Orthorhombic AgHg2GaSe2S2 from first principles

This crystal was modelled from AgHg2GaSe4 (I-42m; itself a constructed crystal) by replacing 50% of the Se by S in an ordered pattern.

How was it computed?
r2SCAN: meta-GGA DFT (VASP), gave the structure
HSE06: hybrid DFT (VASP), relaxed for itself
PBEsol: plane-wave DFT (VASP), relaxed for itself

Computing times, on virtual CPUs of a shared Intel Xeon server
Method | k-points | One run
r2SCAN (VASP) | 6×6×6 | not given
r2SCAN (GPAW) | 6×6×6 | 3.5 min on 8 CPUs
PBEsol (VASP) | 6×6×6 | not given
r2SCAN+D3(BJ) (GPAW) | 6×6×6 | 3.4 min on 8 CPUs
TASK (GPAW) | 6×6×6 | 7 min on 4 CPUs
PBE0-1/3 (VASP) | 4×4×4 | not given
HSE06 (VASP) | 3×3×3 | not given
One run is the wall time to compute the 8-atom cell from scratch, at fixed geometry with those k-points, plus any analysis of its bands, orbitals and charges, which differs between methods. Semilocal runs correct the energies, forces and stresses of HSE06 (VASP) for a coarse k-mesh, and a single run's time leaves them out.

Spin-orbit coupling is left out of the properties listed below, though the crystal holds Hg. The formation energy's elemental references include the S8 molecule. The HSE06 k-mesh is coarse, which can put its gap about 0.1 eV off.

Where are the atoms?
The crystal is orthorhombic (Fmm2). Its primitive cell in POSCAR format:
AgHg2GaSe2S2
1.0
-2.9742 2.9742 5.7198
2.9742 -2.9742 5.7198
2.9898 2.9898 -5.7198
Ga S Se Ag Hg
1 2 2 1 2
Direct
0.4975 0.4975 0
0.1581 0.6137 0
0.6137 0.1581 0
0.3773 0.3773 0.5254
0.852 0.852 0.4746
0.9869 0.9869 0
0.2572 0.7572 0.5
0.7572 0.2572 0.5

What does the calculation predict?
Property | Method and value
Band gap (eV) | r2SCAN gives 0.30, HSE06 gives 0.91, PBEsol gives 0.02
Formation energy (eV/atom) | r2SCAN gives −0.396, HSE06 gives −0.425, PBEsol gives −0.318
Volume per atom (Å³) | r2SCAN gives 25.43, HSE06 gives 25.53, PBEsol gives 24.82
Bulk modulus (GPa) | r2SCAN gives 57, PBEsol gives 60

In r2SCAN the gap is nearly direct; the valence edge is mainly S p, Se p and Ag d. PBE0-1/3 typically makes a semiconductor's gap 1.1 eV too wide. The hybrid PBE0-1/3 in the program VASP disagrees on the band gap, giving 2.03 eV.

What is known of its stability?
At 0 K, PBEsol finds no imaginary vibration at the zone centre. Its r2SCAN energy of mixing from AgHg2GaSe4 and AgHg2GaS4 in the I-42m structure is +5 meV/atom.